Relaxed structures: I4/mcm Hf2Si(001) on P21/m TiS3(10-1)

3 cells of Hf2Si(001) on 4 of TiS3(10-1), with [100] along [010]; the film is strained by +4.1% and −2.6% in the plane and +0.0% along its normal. The learned potential PET-MAD placed the film on the substrate, for up to three pairs of terminations. DFT then relaxed up to 6 Å on each side of the interface, with the rest of the substrate held and the rest of the film rigid, and the same atoms of each slab alone.

The interface (60 Hf, 120 S, 30 Si and 40 Ti atoms), relaxed in r2SCAN+rVV10:
250
Lattice="6.8057 0 0 0 19.0957 0 0 0 48" pbc="T T F"
S 0.852 6.166 6.783
S 4.255 6.166 6.783
S 0.852 15.714 6.783
S 4.255 15.714 6.783
S 0.847 2.989 6.964
S 4.25 2.989 6.964
S 0.847 12.537 6.964
S 4.25 12.537 6.964
S 2.553 8.893 7.103
S 5.955 8.893 7.103
S 2.553 18.441 7.103
S 5.955 18.441 7.103
Ti 2.552 4.705 7.633
Ti 5.955 4.705 7.633
Ti 2.552 14.252 7.633
Ti 5.955 14.252 7.633
Ti 0.85 7.973 8.655
Ti 4.253 7.973 8.655
Ti 0.85 17.521 8.655
Ti 4.253 17.521 8.655
S 2.553 0.204 8.953
S 5.956 0.204 8.953
S 0.852 3.477 8.96
S 4.255 3.477 8.96
S 2.553 9.752 8.953
S 5.956 9.752 8.953
S 0.852 13.025 8.96
S 4.255 13.025 8.96
S 2.554 6.388 9.453
S 5.957 6.388 9.453
S 2.554 15.936 9.453
S 5.957 15.936 9.453
S 0.851 8.185 11.321
S 4.253 8.185 11.321
S 0.851 17.733 11.321
S 4.253 17.733 11.321
S 2.552 1.445 11.708
S 5.955 1.445 11.708
S 0.851 4.786 11.698
S 4.253 4.786 11.698
S 2.552 10.993 11.708
S 5.955 10.993 11.708
S 0.851 14.334 11.698
S 4.253 14.334 11.698
Ti 2.552 6.562 12.036
Ti 5.955 6.562 12.036
Ti 2.552 16.11 12.036
Ti 5.955 16.11 12.036
Ti 0.851 0.463 13.239
Ti 4.253 0.463 13.239
Ti 0.851 10.01 13.239
Ti 4.253 10.01 13.239
S 2.552 2.239 13.576
S 5.955 2.239 13.576
S 0.851 5.58 13.566
S 4.253 5.58 13.566
S 2.552 11.786 13.576
S 5.955 11.786 13.576
S 0.851 15.128 13.566
S 4.253 15.128 13.566
S 2.552 8.388 13.953
S 5.955 8.388 13.953
S 2.552 17.936 13.953
S 5.955 17.936 13.953
S 0.851 0.649 15.885
S 4.253 0.649 15.885
S 0.851 10.197 15.885
S 4.253 10.197 15.885
S 2.552 3.457 16.272
S 5.955 3.457 16.272
S 0.851 6.798 16.262
S 4.253 6.798 16.262
S 2.552 13.005 16.272
S 5.955 13.005 16.272
S 0.851 16.346 16.262
S 4.253 16.346 16.262
Ti 2.552 8.574 16.6
Ti 5.955 8.574 16.6
Ti 2.552 18.122 16.6
Ti 5.955 18.122 16.6
Ti 0.851 2.474 17.803
Ti 4.253 2.474 17.803
Ti 0.851 12.022 17.803
Ti 4.253 12.022 17.803
S 2.552 4.25 18.14
S 5.955 4.25 18.14
S 0.851 7.592 18.13
S 4.253 7.592 18.13
S 2.552 13.798 18.14
S 5.955 13.798 18.14
S 0.851 17.14 18.13
S 4.253 17.14 18.13
S 2.552 0.852 18.517
S 5.955 0.852 18.517
S 2.552 10.4 18.517
S 5.955 10.4 18.517
S 0.851 2.661 20.45
S 4.253 2.661 20.45
S 0.851 12.209 20.45
S 4.253 12.209 20.45
S 2.552 5.469 20.837
S 5.955 5.469 20.837
S 0.851 8.81 20.826
S 4.253 8.81 20.826
S 2.552 15.017 20.837
S 5.955 15.017 20.837
S 0.851 18.358 20.826
S 4.253 18.358 20.826
Ti 2.552 1.038 21.164
Ti 5.955 1.038 21.164
Ti 2.552 10.586 21.164
Ti 5.955 10.586 21.164
Ti 0.851 4.486 22.367
Ti 4.253 4.486 22.367
Ti 0.851 14.034 22.367
Ti 4.253 14.034 22.367
S 0.851 0.056 22.694
S 4.253 0.056 22.694
S 2.552 6.262 22.704
S 5.955 6.262 22.704
S 0.851 9.604 22.694
S 4.253 9.604 22.694
S 2.552 15.81 22.704
S 5.955 15.81 22.704
S 2.545 2.818 22.958
S 5.974 2.848 23.048
S 2.55 12.395 23.017
S 5.958 12.402 23.039
Ti 2.579 2.952 25.244
S 4.372 4.713 25.222
S 6.372 7.833 25.231
S 0.703 14.215 25.2
S 4.109 14.211 25.232
S 0.987 4.722 25.277
S 2.997 7.785 25.29
S 5.328 17.296 25.304
S 1.958 17.359 25.268
S 4.281 10.832 25.418
Ti 2.635 12.353 25.432
S 4.253 1.358 25.47
Ti 5.933 2.882 25.491
S 0.899 10.82 25.51
Ti 6.057 12.364 25.551
S 0.926 1.453 25.758
Ti 3.632 16.326 26.447
Ti 0.308 16.404 26.444
Ti 1.226 6.937 26.453
Ti 4.716 6.899 26.493
S 6.414 5.886 27.995
S 6.311 12.189 28.032
S 1.877 15.32 28.023
S 5.366 2.795 28.114
S 3.159 5.79 28.136
S 4.894 8.946 28.053
S 3.036 12.218 28.111
S 3.371 18.371 28.057
S 1.582 8.661 28.169
S 5.119 15.333 28.168
S 6.718 18.121 28.152
S 2.301 2.097 28.74
Hf 4.725 0.79 29.612
Hf 3.305 10.174 29.591
Hf 6.719 9.463 29.745
Hf 4.679 13.424 29.688
Hf 3.645 4.013 29.814
Hf 1.313 6.328 29.76
Hf 4.721 7.122 29.792
Hf 1.223 12.594 29.752
Hf 0.167 15.854 29.756
Hf 3.571 16.646 29.788
Hf 1.481 18.921 29.805
Hf 0.223 3.024 29.87
Si 5.837 5.098 31.137
Si 5.71 11.476 31.148
Si 2.458 14.606 31.119
Si 5.788 17.838 31.126
Si 2.506 1.94 31.184
Si 2.43 8.256 31.19
Hf 0.136 0.955 32.312
Hf 0.066 7.339 32.35
Hf 1.286 10.502 32.282
Hf 0.076 13.694 32.319
Hf 1.362 16.877 32.333
Hf 4.773 2.892 32.386
Hf 1.373 4.156 32.364
Hf 3.534 6.086 32.422
Hf 4.694 9.277 32.37
Hf 3.465 12.435 32.415
Hf 4.734 15.634 32.424
Hf 3.533 18.828 32.355
Si 2.434 1.923 33.694
Si 5.838 5.11 33.669
Si 2.403 8.298 33.671
Si 5.806 11.478 33.662
Si 2.41 14.654 33.658
Si 5.832 17.848 33.653
Hf 4.732 0.96 34.945
Hf 0.109 2.908 34.949
Hf 3.512 4.138 34.945
Hf 1.331 6.086 34.949
Hf 4.732 7.325 34.945
Hf 0.109 9.273 34.949
Hf 3.512 10.503 34.945
Hf 1.331 12.451 34.949
Hf 4.732 13.691 34.945
Hf 0.109 15.638 34.949
Hf 3.512 16.868 34.945
Hf 1.331 18.816 34.949
Si 2.42 1.932 36.236
Si 5.821 5.114 36.236
Si 2.42 8.298 36.236
Si 5.821 11.48 36.236
Si 2.42 14.663 36.236
Si 5.821 17.845 36.236
Hf 0.105 0.961 37.542
Hf 4.734 2.901 37.544
Hf 1.329 4.144 37.541
Hf 3.507 6.085 37.544
Hf 0.105 7.326 37.542
Hf 4.734 9.267 37.544
Hf 1.329 10.509 37.541
Hf 3.507 12.45 37.544
Hf 0.105 13.692 37.542
Hf 4.734 15.632 37.544
Hf 1.329 16.875 37.541
Hf 3.507 18.815 37.544
Si 2.417 1.934 38.812
Si 5.823 5.114 38.813
Si 2.417 8.299 38.812
Si 5.823 11.48 38.813
Si 2.417 14.664 38.812
Si 5.823 17.845 38.813
Hf 4.653 0.901 40.117
Hf 0.186 2.968 40.126
Hf 3.588 4.081 40.124
Hf 1.25 6.148 40.122
Hf 4.653 7.266 40.117
Hf 0.186 9.333 40.126
Hf 3.588 10.447 40.124
Hf 1.25 12.514 40.122
Hf 4.653 13.632 40.117
Hf 0.186 15.698 40.126
Hf 3.588 16.812 40.124
Hf 1.25 18.879 40.122
Si 2.421 1.933 41.253
Si 5.822 5.119 41.253
Si 2.421 8.299 41.253
Si 5.822 11.484 41.253
Si 2.421 14.664 41.253
Si 5.822 17.85 41.253

The strained slab of I4/mcm Hf2Si(001) alone (60 Hf and 30 Si atoms), relaxed in r2SCAN+rVV10:
90
Lattice="6.8057 0 0 0 19.0957 0 0 0 25.6" pbc="T T F"
Hf 4.736 0.963 7.107
Hf 0.123 2.953 7.106
Hf 3.523 4.145 7.107
Hf 1.332 6.136 7.107
Hf 4.736 7.329 7.107
Hf 0.123 9.319 7.106
Hf 3.523 10.51 7.107
Hf 1.332 12.5 7.108
Hf 4.736 13.694 7.107
Hf 0.122 15.684 7.107
Hf 3.525 16.875 7.106
Hf 1.332 18.866 7.107
Si 2.429 1.957 8.261
Si 5.831 5.14 8.261
Si 2.428 8.323 8.261
Si 5.831 11.505 8.261
Si 2.428 14.688 8.261
Si 5.831 17.871 8.261
Hf 0.115 0.979 9.576
Hf 4.742 2.937 9.576
Hf 1.339 4.162 9.576
Hf 3.518 6.119 9.576
Hf 0.115 7.345 9.576
Hf 4.742 9.302 9.576
Hf 1.339 10.527 9.576
Hf 3.518 12.484 9.576
Hf 0.115 13.71 9.576
Hf 4.742 15.667 9.576
Hf 1.339 16.892 9.576
Hf 3.518 18.85 9.576
Si 2.428 1.957 10.899
Si 5.831 5.141 10.899
Si 2.428 8.322 10.899
Si 5.831 11.507 10.899
Si 2.428 14.688 10.899
Si 5.831 17.872 10.9
Hf 4.74 0.987 12.181
Hf 0.117 2.934 12.185
Hf 3.52 4.164 12.181
Hf 1.339 6.112 12.186
Hf 4.74 7.352 12.181
Hf 0.117 9.299 12.185
Hf 3.52 10.53 12.181
Hf 1.339 12.477 12.186
Hf 4.74 13.717 12.181
Hf 0.117 15.665 12.185
Hf 3.52 16.895 12.181
Hf 1.339 18.843 12.186
Si 2.429 1.959 13.473
Si 5.829 5.141 13.472
Si 2.429 8.324 13.473
Si 5.829 11.506 13.472
Si 2.429 14.689 13.473
Si 5.829 17.872 13.472
Hf 0.113 0.988 14.778
Hf 4.742 2.928 14.78
Hf 1.337 4.171 14.778
Hf 3.516 6.112 14.781
Hf 0.113 7.353 14.778
Hf 4.742 9.293 14.78
Hf 1.337 10.536 14.778
Hf 3.516 12.477 14.781
Hf 0.113 13.718 14.778
Hf 4.742 15.659 14.78
Hf 1.337 16.901 14.778
Hf 3.516 18.842 14.781
Si 2.426 1.96 16.049
Si 5.831 5.141 16.049
Si 2.426 8.326 16.049
Si 5.831 11.506 16.049
Si 2.426 14.691 16.049
Si 5.831 17.872 16.049
Hf 4.661 0.928 17.353
Hf 0.194 2.995 17.363
Hf 3.596 4.108 17.36
Hf 1.258 6.175 17.358
Hf 4.661 7.293 17.353
Hf 0.194 9.36 17.363
Hf 3.596 10.473 17.36
Hf 1.258 12.54 17.358
Hf 4.661 13.658 17.353
Hf 0.194 15.725 17.363
Hf 3.596 16.839 17.36
Hf 1.258 18.905 17.358
Si 2.429 1.96 18.49
Si 5.83 5.146 18.49
Si 2.429 8.325 18.49
Si 5.83 11.511 18.49
Si 2.429 14.691 18.49
Si 5.83 17.876 18.49

The interface (60 Hf, 120 S, 30 Si and 40 Ti atoms), relaxed in r2SCAN+rVV10:
250
Lattice="6.8057 0 0 0 19.0957 0 0 0 50.4" pbc="T T F"
S 0.852 6.166 7.628
S 4.255 6.166 7.628
S 0.852 15.714 7.628
S 4.255 15.714 7.628
S 0.847 2.989 7.809
S 4.25 2.989 7.809
S 0.847 12.537 7.809
S 4.25 12.537 7.809
S 2.553 8.893 7.949
S 5.955 8.893 7.949
S 2.553 18.441 7.949
S 5.955 18.441 7.949
Ti 2.552 4.705 8.478
Ti 5.955 4.705 8.478
Ti 2.552 14.252 8.478
Ti 5.955 14.252 8.478
Ti 0.85 7.973 9.501
Ti 4.253 7.973 9.501
Ti 0.85 17.521 9.501
Ti 4.253 17.521 9.501
S 2.553 0.204 9.798
S 5.956 0.204 9.798
S 0.852 3.477 9.806
S 4.255 3.477 9.806
S 2.553 9.752 9.798
S 5.956 9.752 9.798
S 0.852 13.025 9.806
S 4.255 13.025 9.806
S 2.554 6.388 10.298
S 5.957 6.388 10.298
S 2.554 15.936 10.298
S 5.957 15.936 10.298
S 0.851 8.185 12.166
S 4.253 8.185 12.166
S 0.851 17.733 12.166
S 4.253 17.733 12.166
S 0.851 4.786 12.543
S 4.253 4.786 12.543
S 0.851 14.334 12.543
S 4.253 14.334 12.543
S 2.552 1.445 12.553
S 5.955 1.445 12.553
S 2.552 10.993 12.553
S 5.955 10.993 12.553
Ti 2.552 6.562 12.881
Ti 5.955 6.562 12.881
Ti 2.552 16.11 12.881
Ti 5.955 16.11 12.881
Ti 0.851 0.463 14.084
Ti 4.253 0.463 14.084
Ti 0.851 10.01 14.084
Ti 4.253 10.01 14.084
S 2.552 2.239 14.421
S 5.955 2.239 14.421
S 0.851 5.58 14.411
S 4.253 5.58 14.411
S 2.552 11.786 14.421
S 5.955 11.786 14.421
S 0.851 15.128 14.411
S 4.253 15.128 14.411
S 2.552 8.388 14.798
S 5.955 8.388 14.798
S 2.552 17.936 14.798
S 5.955 17.936 14.798
S 0.851 0.649 16.73
S 4.253 0.649 16.73
S 0.851 10.197 16.73
S 4.253 10.197 16.73
S 2.552 3.457 17.118
S 5.955 3.457 17.118
S 0.851 6.798 17.108
S 4.253 6.798 17.108
S 2.552 13.005 17.118
S 5.955 13.005 17.118
S 0.851 16.346 17.108
S 4.253 16.346 17.108
Ti 2.552 8.574 17.445
Ti 5.955 8.574 17.445
Ti 2.552 18.122 17.445
Ti 5.955 18.122 17.445
Ti 0.851 2.474 18.648
Ti 4.253 2.474 18.648
Ti 0.851 12.022 18.648
Ti 4.253 12.022 18.648
S 2.552 4.25 18.985
S 5.955 4.25 18.985
S 0.851 7.592 18.975
S 4.253 7.592 18.975
S 2.552 13.798 18.985
S 5.955 13.798 18.985
S 0.851 17.14 18.975
S 4.253 17.14 18.975
S 2.552 0.852 19.362
S 5.955 0.852 19.362
S 2.552 10.4 19.362
S 5.955 10.4 19.362
S 0.851 2.661 21.295
S 4.253 2.661 21.295
S 0.851 12.209 21.295
S 4.253 12.209 21.295
S 2.552 5.469 21.682
S 5.955 5.469 21.682
S 0.851 8.81 21.672
S 4.253 8.81 21.672
S 2.552 15.017 21.682
S 5.955 15.017 21.682
S 0.851 18.358 21.672
S 4.253 18.358 21.672
Ti 2.552 1.038 22.009
Ti 5.955 1.038 22.009
Ti 2.552 10.586 22.009
Ti 5.955 10.586 22.009
Ti 0.851 4.486 23.212
Ti 4.253 4.486 23.212
Ti 0.851 14.034 23.212
Ti 4.253 14.034 23.212
S 0.851 0.056 23.539
S 4.253 0.056 23.539
S 2.552 6.262 23.55
S 5.955 6.262 23.55
S 0.851 9.604 23.539
S 4.253 9.604 23.539
S 2.552 15.81 23.55
S 5.955 15.81 23.55
S 2.561 2.808 23.814
S 2.568 12.334 23.814
S 5.955 2.814 23.856
S 5.94 12.4 23.918
S 0.901 14.253 25.828
S 0.846 4.686 25.898
S 4.195 14.292 25.899
S 4.271 4.681 26.005
Ti 2.596 2.985 26.146
Ti 2.566 12.482 26.109
S 0.86 1.089 26.21
Ti 5.99 2.932 26.227
S 5.831 7.766 26.414
Ti 5.918 12.581 26.39
S 0.827 11.022 26.536
S 4.24 1.445 26.671
S 2.486 7.638 26.841
S 5.958 17.206 26.872
S 4.218 11.126 26.966
S 2.549 17.084 27.138
Ti 4.338 6.565 27.515
Ti 0.731 15.797 27.592
S 1.019 2.305 27.852
Ti 0.582 7.109 28.021
Ti 4.371 15.981 27.968
S 5.945 14.093 28.438
S 6.088 5.429 29.015
S 6.415 8.942 29.31
S 3.15 14.243 29.336
S 5.158 2.46 29.631
S 0.91 11.959 29.645
S 0.712 18.689 29.644
S 2.197 4.29 29.652
S 3.887 7.285 29.813
Si 1.591 8.349 30.023
S 4.482 17.604 29.962
Si 1.418 1.683 30.098
Si 1.298 15.03 30.101
S 4.593 11.368 30.27
Hf 6.803 3.91 31.059
Hf 6 7.078 31.142
Hf 5.994 13.469 31.074
Hf 5.858 0.765 31.3
Hf 3.521 2.875 31.339
Hf 0.169 10.395 31.339
Hf 2.545 12.509 31.32
Hf 0.081 16.865 31.342
Hf 2.431 5.997 31.385
Hf 3.685 9.269 31.394
Hf 3.723 15.639 31.448
Hf 2.564 18.728 31.395
Si 1.263 1.851 32.598
Si 4.724 5.017 32.57
Si 1.353 8.211 32.576
Si 1.32 14.612 32.575
Si 4.772 11.447 32.706
Si 4.761 17.773 32.794
Hf 5.823 9.172 33.849
Hf 3.66 0.893 33.901
Hf 5.826 2.832 33.898
Hf 2.42 4.03 33.927
Hf 0.257 5.989 33.866
Hf 3.632 7.23 33.901
Hf 2.425 10.448 33.875
Hf 0.247 12.402 33.872
Hf 3.654 13.622 33.891
Hf 5.857 15.555 33.88
Hf 2.412 16.8 33.904
Hf 0.249 18.748 33.915
Si 1.325 1.851 35.2
Si 4.742 5.035 35.174
Si 1.327 8.213 35.179
Si 4.755 11.407 35.206
Si 1.338 14.581 35.189
Si 4.748 17.765 35.212
Hf 5.833 0.879 36.463
Hf 3.652 2.827 36.467
Hf 0.247 4.066 36.462
Hf 2.429 6.014 36.466
Hf 5.833 7.244 36.463
Hf 3.652 9.192 36.467
Hf 0.247 10.432 36.462
Hf 2.429 12.379 36.466
Hf 5.833 13.609 36.463
Hf 3.652 15.557 36.467
Hf 0.247 16.797 36.462
Hf 2.429 18.744 36.466
Si 1.339 1.857 37.735
Si 1.339 8.222 37.735
Si 1.339 14.588 37.735
Si 4.744 5.037 37.772
Si 4.744 11.402 37.772
Si 4.744 17.768 37.772
Hf 3.656 0.877 39.062
Hf 5.824 2.833 39.065
Hf 2.433 4.07 39.067
Hf 0.245 6.007 39.068
Hf 3.656 7.242 39.062
Hf 5.824 9.198 39.065
Hf 2.433 10.436 39.067
Hf 0.245 12.373 39.068
Hf 3.656 13.608 39.062
Hf 5.824 15.563 39.065
Hf 2.433 16.801 39.067
Hf 0.245 18.738 39.068
Si 1.339 1.858 40.298
Si 1.339 8.223 40.298
Si 1.339 14.588 40.298
Si 4.74 5.039 40.383
Si 4.74 11.405 40.383
Si 4.74 17.77 40.383
Hf 3.578 2.841 41.549
Hf 3.578 9.206 41.549
Hf 3.578 15.571 41.549
Hf 5.91 0.865 41.554
Hf 0.198 3.992 41.554
Hf 2.47 6.089 41.559
Hf 5.91 7.23 41.554
Hf 0.198 10.357 41.554
Hf 2.47 12.454 41.559
Hf 5.91 13.596 41.554
Hf 0.198 16.723 41.554
Hf 2.47 18.82 41.559
Si 1.337 1.864 42.763
Si 1.337 8.229 42.763
Si 1.337 14.594 42.763

The strained slab of I4/mcm Hf2Si(001) alone (60 Hf and 30 Si atoms), relaxed in r2SCAN+rVV10:
90
Lattice="6.8057 0 0 0 19.0957 0 0 0 25.6" pbc="T T F"
Si 1.343 1.861 6.505
Si 1.343 8.227 6.505
Si 1.343 14.592 6.505
Hf 5.87 0.869 7.703
Hf 3.623 2.852 7.704
Hf 0.218 4.03 7.715
Hf 2.471 6.059 7.714
Hf 5.87 7.234 7.703
Hf 3.623 9.217 7.704
Hf 0.218 10.395 7.714
Hf 2.471 12.424 7.714
Hf 5.87 13.599 7.703
Hf 3.623 15.582 7.704
Hf 0.218 16.76 7.714
Hf 2.471 18.789 7.714
Si 1.344 1.861 8.935
Si 4.747 5.043 8.874
Si 1.344 8.226 8.935
Si 4.747 11.409 8.874
Si 1.344 14.591 8.935
Si 4.747 17.774 8.874
Hf 3.659 0.879 10.197
Hf 5.834 2.842 10.196
Hf 2.435 4.066 10.189
Hf 0.253 6.022 10.189
Hf 3.659 7.245 10.197
Hf 5.834 9.207 10.196
Hf 2.435 10.431 10.189
Hf 0.253 12.387 10.189
Hf 3.659 13.61 10.197
Hf 5.834 15.573 10.196
Hf 2.435 16.796 10.189
Hf 0.253 18.752 10.189
Si 1.344 1.862 11.53
Si 4.745 5.043 11.512
Si 1.344 8.227 11.53
Si 4.745 11.408 11.512
Si 1.344 14.592 11.53
Si 4.745 17.773 11.512
Hf 5.838 0.885 12.798
Hf 3.657 2.833 12.802
Hf 0.252 4.072 12.797
Hf 2.435 6.02 12.801
Hf 5.838 7.25 12.798
Hf 3.657 9.198 12.802
Hf 0.252 10.438 12.797
Hf 2.435 12.385 12.801
Hf 5.838 13.615 12.798
Hf 3.657 15.563 12.802
Hf 0.252 16.803 12.797
Hf 2.435 18.75 12.801
Si 1.344 1.863 14.07
Si 4.749 5.043 14.107
Si 1.344 8.228 14.07
Si 4.749 11.409 14.107
Si 1.344 14.594 14.07
Si 4.749 17.774 14.107
Hf 3.661 0.883 15.397
Hf 5.83 2.839 15.4
Hf 2.438 4.076 15.402
Hf 0.25 6.013 15.403
Hf 3.661 7.248 15.397
Hf 5.83 9.204 15.4
Hf 2.438 10.442 15.402
Hf 0.25 12.379 15.403
Hf 3.661 13.614 15.397
Hf 5.83 15.569 15.4
Hf 2.438 16.807 15.402
Hf 0.25 18.744 15.403
Si 1.344 1.864 16.633
Si 1.344 8.229 16.633
Si 1.344 14.594 16.633
Si 4.746 5.045 16.718
Si 4.746 11.411 16.718
Si 4.746 17.776 16.718
Hf 5.915 0.871 17.889
Hf 3.583 2.847 17.884
Hf 0.203 3.998 17.889
Hf 2.475 6.095 17.894
Hf 5.915 7.236 17.889
Hf 3.583 9.212 17.884
Hf 0.203 10.364 17.889
Hf 2.475 12.46 17.894
Hf 5.915 13.602 17.889
Hf 3.583 15.577 17.884
Hf 0.203 16.729 17.889
Hf 2.475 18.826 17.894
Si 1.342 1.87 19.098
Si 1.342 8.235 19.098
Si 1.342 14.6 19.098
